Relaxed structures: amorphous Hf39Al32Zr29 oxide

A learned potential made each cell by melting and quenching, and DFT then relaxed it at 0 K.

A cell of the glass, with its volume free (Al12Hf14O66Zr10), relaxed in r2SCAN+rVV10:
102
Lattice="10.7491 0 0 0 10.7491 0 0 0 10.7491" pbc="T T T"
Hf 4.945 7.489 0.109
O 4.613 9.433 0.13
O 6.941 7.861 0.417
Zr 7.87 5.919 0.552
O 3.012 6.554 0.593
O 9.507 7.597 0.552
O 0.665 9.886 0.641
Hf 0.405 6.374 0.8
Hf 5.084 0.369 0.892
O 3.002 0.949 1.014
O 0.954 2.645 1.021
Zr 5.326 3.998 1.065
O 7.341 3.998 1.115
O 9.729 4.956 1.15
Zr 8.171 9.115 1.504
O 9.278 2.444 1.647
O 6.858 0.14 1.729
Al 2.432 3.488 1.679
O 1.374 4.901 2.103
O 5.07 6.747 2.052
O 1.252 7.509 2.227
Al 0.754 9.181 2.203
O 3.852 4.437 2.345
Al 7.73 2.711 2.493
O 7.798 6.465 2.596
Hf 3.063 6.351 2.66
Al 2.795 0.722 2.753
Zr 10.361 3.749 2.836
O 4.479 0.181 2.903
O 5.986 2.95 2.927
O 9.848 9.132 2.87
Al 6.328 7.253 3.138
O 6.871 8.916 3.237
O 1.778 10.142 3.244
O 2.606 2.362 3.33
O 8.439 3.964 3.542
O 3.57 7.973 3.639
O 7.888 1.296 3.817
O 10.212 5.58 3.973
Zr 6.223 10.701 3.985
O 2.361 5.674 4.476
Al 10.052 8.583 4.53
O 10.368 2.586 4.685
Al 5.851 3.282 4.693
Zr 8.196 5.591 4.796
O 6.258 6.647 4.766
Al 0.766 6.22 4.887
Hf 2.874 9.263 4.89
Al 3.42 2.229 5.018
O 0.917 7.98 4.954
O 4.269 3.905 5.126
O 5.294 1.63 5.211
O 8.86 7.573 5.297
O 4.966 9.382 5.293
O 2.822 0.542 5.361
Hf 9.11 1.009 5.391
O 9.789 9.933 5.55
O 6.989 4.13 5.714
Al 5.52 7.777 5.916
O 7.322 10.562 5.897
O 2.366 2.939 6.345
Hf 3.059 5.033 6.269
O 0.752 5.097 6.303
O 4.025 6.928 6.393
Hf 0.375 3.041 6.499
O 0.354 1.102 6.786
O 8.935 5.305 6.78
O 8.251 2.011 6.871
Zr 8.41 8.851 6.954
O 2.591 9.198 6.954
Hf 6.173 0.983 7.246
O 6.642 8.084 7.203
Hf 2.152 0.437 7.441
Al 3.074 7.711 7.687
O 4.218 0.905 7.831
Zr 7.885 3.783 7.807
O 1.913 6.381 7.791
O 5.939 2.907 7.95
O 9.682 7.68 8.133
O 10.204 3.609 8.179
O 3.679 4.471 8.184
Hf 10.478 5.815 8.196
O 9.255 10.181 8.286
O 6.854 0.302 8.903
O 2.23 1.854 9.003
Zr 4.147 2.67 9.009
O 1.241 10.187 8.985
O 3.957 7.282 9.106
Al 8.539 0.7 9.434
O 8.168 2.558 9.518
O 8.768 5.183 9.481
Zr 2.679 5.585 9.615
Hf 10.383 9.044 9.643
O 0.833 7.313 9.816
O 10.234 1.394 9.938
O 0.739 4.865 9.929
Hf 9.823 3.334 10.426
O 5.824 5.546 10.532
Hf 1.299 0.905 10.558
O 5.26 2.194 10.723
O 3.314 3.832 10.715
O 8.817 10.136 10.713

A cell of the glass, with its volume free (Al10Hf14O63Zr10), relaxed in r2SCAN+rVV10:
97
Lattice="10.4227 0 0 0 10.4227 0 0 0 10.4227" pbc="T T T"
O 5.871 8.464 0.208
O 2.934 9.073 0.234
Hf 9.579 2.189 0.314
O 6.576 6.03 0.272
O 8.681 8.103 0.272
Al 10.342 8.574 0.777
Al 3.232 3.657 1.003
Hf 2.35 0.389 1.262
O 4.866 4.223 1.254
Zr 0.542 5.492 1.398
O 8.842 5.531 1.485
O 4.591 0.069 1.669
Zr 7.045 7.567 1.662
O 0.484 9.977 1.694
Hf 6.495 0.926 1.828
O 8.473 1.553 1.936
O 2.916 2.226 1.933
O 0.611 7.472 1.947
O 2.232 4.603 2.047
O 0.069 3.044 2.063
O 7.421 9.601 2.121
O 6.175 2.607 2.931
Al 1.659 3.053 2.934
Al 5.565 4.235 2.937
O 5.38 8.066 2.95
O 2.767 9.639 3.031
O 6.47 5.731 3.139
O 8.319 7.608 3.362
Al 4.49 9.573 3.375
O 0.254 5.397 3.455
O 1.151 1.373 3.571
Zr 0.941 9.144 3.617
Hf 9.554 1.796 3.661
Zr 8.634 5.573 3.667
O 5.896 0.172 3.876
Hf 7.713 9.468 4.122
O 9.589 10.085 4.087
O 8.729 3.587 4.258
O 1.894 3.579 4.601
O 3.175 6.171 4.558
Zr 4.962 6.852 4.585
O 5.091 4.073 4.7
Hf 5.763 2.02 4.888
O 7.846 1.094 5.044
O 0.95 7.629 4.979
Hf 1.345 5.577 5.132
O 3.909 1.44 5.161
O 4.507 8.827 5.249
O 9.422 5.951 5.523
O 1.468 10.067 5.474
Zr 1.974 1.665 5.576
O 7.104 8.264 5.62
O 10.171 2.003 5.712
O 7.302 4.873 6.031
Zr 9.139 3.888 6.327
O 5.452 6.575 6.528
Al 8.969 0.96 6.611
O 0.665 4.381 6.742
O 6.076 2.584 6.778
Hf 0.862 8.607 6.774
Zr 5.271 4.472 6.945
Hf 7.855 6.658 6.854
Hf 5.654 9.07 6.937
O 9.382 8.075 7.19
O 7.598 10.393 7.382
O 3.293 4.145 7.45
O 1.769 6.77 7.504
O 10.252 0.035 7.582
O 8.555 2.435 7.613
O 2.106 1.756 7.671
O 5.253 0.326 8.038
O 2.266 9.417 8.024
O 9.035 5.462 8.091
O 7.034 7.945 8.318
Zr 1.474 4.862 8.523
O 6.44 5.295 8.524
O 4.532 8.332 8.491
Al 1.324 0.424 8.637
Hf 6.85 1.721 8.582
Al 3.401 2.55 8.691
Zr 8.792 9.241 8.847
O 5.105 3.206 9.028
Hf 2.617 7.717 9.23
Al 5.722 7.177 9.365
O 0.392 8.83 9.517
O 4.191 6.162 9.618
O 8.583 0.683 9.688
O 2.574 3.668 9.831
O 3.312 1.098 9.855
Hf 8.291 5.054 9.887
Hf 4.696 10.012 9.925
O 10.265 4.156 10.033
Al 5.318 4.776 10
O 7.748 3.191 10.066
O 1.442 6.248 10.068
O 0.83 1.199 10.181
O 6.121 1.006 10.334

A cell of the glass, with its volume free (Al10Hf14O63Zr10), relaxed in r2SCAN+rVV10:
97
Lattice="10.4143 0 0 0 10.4143 0 0 0 10.4143" pbc="T T T"
O 8.741 7.669 0.296
O 5.529 9.284 0.31
O 8.985 0.524 0.402
O 1.246 3.612 0.437
Al 7.286 6.646 0.366
O 8.153 5.058 0.482
O 0.649 6.227 0.548
Hf 6.89 0.352 0.57
O 3.441 7.299 0.767
Zr 4.766 3.276 0.916
Hf 10.001 2.252 1.101
O 1.133 0.969 1.249
O 7.794 2.556 1.363
O 3.341 9.881 1.506
O 5.263 1.36 1.592
Al 10.015 7.25 1.636
Al 4.565 8.376 1.57
O 6.207 7.225 1.731
O 10.407 8.951 1.731
O 5.971 4.45 2.098
Hf 1.708 5.001 2.105
O 3.516 3.859 2.289
O 9.9 3.987 2.302
O 7.419 9.822 2.397
Zr 7.914 4.557 2.692
Al 4.358 0.301 2.846
O 8.588 6.847 2.821
O 0.555 6.457 2.939
Al 7.224 8.075 2.906
Hf 0.769 10.157 3.029
O 9.897 1.553 3.151
O 3.026 6.19 3.278
O 4.82 8.994 3.255
O 2.856 0.967 3.619
Zr 4.709 5.119 3.656
O 1.594 3.766 3.754
Zr 7.819 0.791 3.883
O 7.759 2.878 4.047
O 1.642 8.788 4.102
O 5.718 0.725 4.183
O 9.417 9.886 4.219
Al 9.933 6.471 4.319
Zr 10.207 3.189 4.427
O 6.712 5.362 4.433
O 9.129 4.917 4.639
O 6.816 8.038 4.589
Zr 2.95 2.485 4.87
O 4.577 3.614 4.913
Hf 2.636 7.374 5.008
O 4.535 6.546 5.245
O 1.042 6.092 5.428
Hf 5.593 9.48 5.402
O 9.347 7.526 5.587
Al 6.253 6.692 5.733
O 1.169 2.569 5.836
O 3.704 9.102 5.815
O 7.549 0.083 5.908
Zr 7.417 3.889 5.916
Zr 9.331 9.485 6.228
O 0.614 0.163 6.295
O 9.137 2.839 6.274
O 3.496 1.334 6.561
O 6.206 8.072 6.899
O 6.563 2.414 7.005
O 6.365 5.321 6.966
O 1.75 8.029 6.983
Hf 0.108 6.688 7.129
Zr 2.37 9.947 7.117
Hf 0.147 1.976 7.519
O 5.569 0.058 7.562
O 3.847 3.781 7.821
O 9.09 0.562 7.946
Al 7.297 0.687 7.877
Hf 4.803 2.017 7.926
O 9.249 5.378 7.968
O 9.666 8.358 7.968
O 1.062 3.554 8.368
O 4.015 7.048 8.353
O 1.533 0.916 8.58
Hf 5.033 5.354 8.572
O 1.328 5.989 8.604
Hf 5.475 8.622 8.715
O 3.473 9.443 8.911
O 7.393 9.618 9.164
Al 2.564 3.563 9.283
O 6.71 1.681 9.396
O 6.281 6.807 9.404
O 9.278 2.99 9.61
Hf 10.291 4.849 9.572
Zr 2.386 7.426 9.571
O 6.021 3.992 9.745
O 3.606 2.042 9.786
O 1.14 9.063 9.839
Hf 9.489 9.292 9.765
Al 7.596 3.295 10.135
O 3.597 4.738 10.143
Hf 2.451 0.254 10.33

A cell of the glass, with its volume free (Al12Hf13O64Zr10), relaxed in r2SCAN+rVV10:
99
Lattice="10.5877 0 0 0 10.5877 0 0 0 10.5877" pbc="T T T"
Zr 2.433 4.303 0.095
Zr 10.335 2.248 0.276
Hf 5.348 5.86 0.35
O 1.99 2.359 0.459
Hf 5.037 1.974 0.622
Hf 4.88 9.163 0.574
O 6.47 7.811 0.695
O 9.483 6.134 0.84
O 0.421 0.352 0.863
O 6.14 0.282 1.029
O 1.932 8.908 0.973
O 4.259 4.103 1.07
O 1.453 5.895 1.271
Hf 8.486 7.927 1.348
Hf 2.445 0.574 1.381
O 3.993 7.171 1.542
O 0.109 3.614 1.79
Al 2.194 7.414 1.879
O 9.187 1.624 1.999
O 6.321 2.66 2.048
O 8.416 9.785 2.126
Al 10.372 5.301 2.166
O 3.987 9.845 2.24
O 3.808 1.915 2.27
Hf 7.322 0.899 2.542
O 10.316 8.136 2.487
O 5.806 5.632 2.568
Zr 10.433 10.194 2.722
O 8.814 4.532 3.147
O 8.007 7.045 3.089
O 1.637 0.595 3.225
Zr 4.861 3.568 3.272
Al 4.4 6.675 3.268
Hf 9.721 2.766 3.566
Al 7.364 5.443 3.63
O 2.626 7.515 3.617
O 3.499 5.094 3.807
O 0.35 5.85 3.833
Al 4.597 9.759 3.848
O 6.152 0.018 4.017
O 5.17 8.079 4.141
O 7.767 2.134 4.206
O 1.111 3.037 4.22
O 9.891 0.744 4.304
Hf 9.61 7.411 4.421
O 6.234 4.441 4.67
O 0.448 9.043 4.811
O 4.344 2.335 4.887
O 3.227 10.096 4.925
Hf 2.421 1.524 4.996
Hf 1.785 4.901 4.975
O 8.483 9.017 5.046
O 8.096 6.106 5.35
Zr 2.263 8.31 5.42
Hf 6.75 1.224 5.73
Al 9.598 10.307 5.721
Zr 6.627 8.49 5.77
O 2.481 6.351 6.243
O 2.503 3.444 6.265
Al 6.412 5.19 6.26
O 10.579 4.421 6.432
O 5.699 6.833 6.389
O 10.159 7.074 6.389
O 8.386 0.711 6.528
O 1.015 1.337 6.484
O 5.73 10.069 6.551
Al 9.196 5.507 6.796
O 6.227 2.472 7.122
O 3.592 8.448 7.057
O 3.502 1.038 7.178
O 7.74 4.538 7.262
O 4.943 4.785 7.281
O 10.333 9.731 7.286
Zr 4.232 2.9 7.444
O 7.688 8.239 7.566
Zr 0.991 3.23 7.743
Al 0.819 0.351 7.931
Hf 4.194 6.614 7.891
Hf 9.626 8.047 8.125
Zr 4.171 10.033 8.195
O 9.315 6.035 8.532
O 1.967 9.952 8.735
O 2.721 3.452 8.761
O 0.307 1.691 8.895
Zr 7.176 3.417 8.901
O 5.833 6.828 9.065
Al 6.941 8.21 9.217
O 5.27 2.595 9.339
O 5.865 9.6 9.289
O 0.685 7.449 9.403
O 3.68 8.313 9.604
O 0.486 4.32 9.661
O 3.631 5.681 9.686
Al 1.944 8.599 9.831
O 8.579 2.514 9.884
Al 10.376 5.932 9.917
O 8.608 8.397 9.915
O 3.869 0.337 10.418
O 6.77 4.671 10.352

A cell of the glass, with its volume free (Al12Hf14O66Zr10), relaxed in r2SCAN+rVV10:
102
Lattice="10.6311 0 0 0 10.6311 0 0 0 10.6311" pbc="T T T"
O 5.198 3.308 0.116
O 7.897 3.447 0.298
Hf 3.544 7.299 0.29
Zr 6.878 10.077 0.314
Al 1.115 10.124 0.448
O 10.006 5.007 0.519
O 4.799 9.156 0.477
O 5.828 6.442 0.627
O 3.483 5.163 0.713
Hf 10.589 6.966 0.82
O 2.75 0.211 1.112
O 2.559 2.922 1.19
O 8.479 7.093 1.219
Zr 5.421 4.719 1.546
O 8.356 9.682 1.514
O 0.23 0.461 1.651
Zr 9.286 3.623 2.02
O 2.708 8.17 1.95
O 5.847 0.296 2.155
O 0.992 6.126 2.306
Hf 2.272 4.524 2.475
Zr 4.124 9.558 2.549
Zr 1.901 1.431 2.621
O 8.317 1.78 2.643
O 10.323 8.288 2.586
O 0.506 3.321 2.699
Al 8.523 8.18 2.652
O 5.961 3.315 2.96
O 4.149 5.293 3.035
Zr 9.427 0.151 3.149
Al 6.566 1.624 3.064
O 8.38 4.737 3.251
O 5.149 8.011 3.464
O 3.129 0.129 3.78
O 2.848 2.882 3.802
O 7.887 9.535 3.82
Hf 1.042 7.481 3.929
O 0.564 0.828 4.114
O 8.172 7.212 4.157
O 2.106 5.491 4.378
Al 5.895 3.756 4.73
Al 7.888 5.548 4.736
O 6.031 5.686 4.715
O 2.77 8.16 4.699
O 6.387 1.88 4.834
Hf 4.01 6.411 4.792
Hf 6.546 8.421 4.887
O 10.586 8.964 5.092
O 8.926 0.742 5.215
Al 3.277 2.476 5.442
O 9.836 3.486 5.413
O 0.097 6.476 5.394
O 5.498 10.053 5.387
Hf 0.751 4.55 5.723
O 4.496 3.722 5.825
O 7.328 3.973 5.782
Zr 0.149 0.215 5.995
O 4.793 7.858 6.136
Al 5.715 0.943 6.185
Hf 3.456 9.58 6.185
O 3.967 1.117 6.277
Zr 8.433 2.289 6.323
O 1.804 2.795 6.341
O 8.533 5.968 6.386
Hf 9.466 7.809 6.473
O 3.197 5.694 6.639
O 7.361 8.242 6.787
O 1.811 10.553 7.111
O 6.849 1.384 7.444
O 2.245 8.157 7.357
O 9.827 9.626 7.448
O 10.139 1.624 7.516
Al 4.395 4.607 7.495
Hf 7.34 5.029 7.645
O 5.649 5.995 7.61
O 0.695 4.639 7.745
Hf 5.599 7.996 8.025
O 10.624 7.251 8.068
O 4.493 9.732 8.052
O 5.753 3.676 8.213
Zr 2.003 6.304 8.218
Zr 1.386 2.671 8.348
O 8.355 3.382 8.34
Hf 0.836 9.093 8.537
O 3.054 4.266 8.769
O 3.999 7.115 9.016
Al 9.753 1.243 9.287
O 3.012 1.885 9.39
O 8.121 5.748 9.391
O 0.642 0.401 9.543
Hf 6.693 2.408 9.456
O 10.444 2.867 9.737
O 6.933 8.378 9.664
Hf 3.778 0.029 9.819
Al 9.156 4.196 9.821
O 8.171 0.842 9.901
O 2.421 9.18 9.946
O 5.615 0.81 10.019
O 1.662 6.64 10.227
Al 3.462 3.452 10.371
Al 7.369 6.885 10.533
O 0.04 8.767 10.52
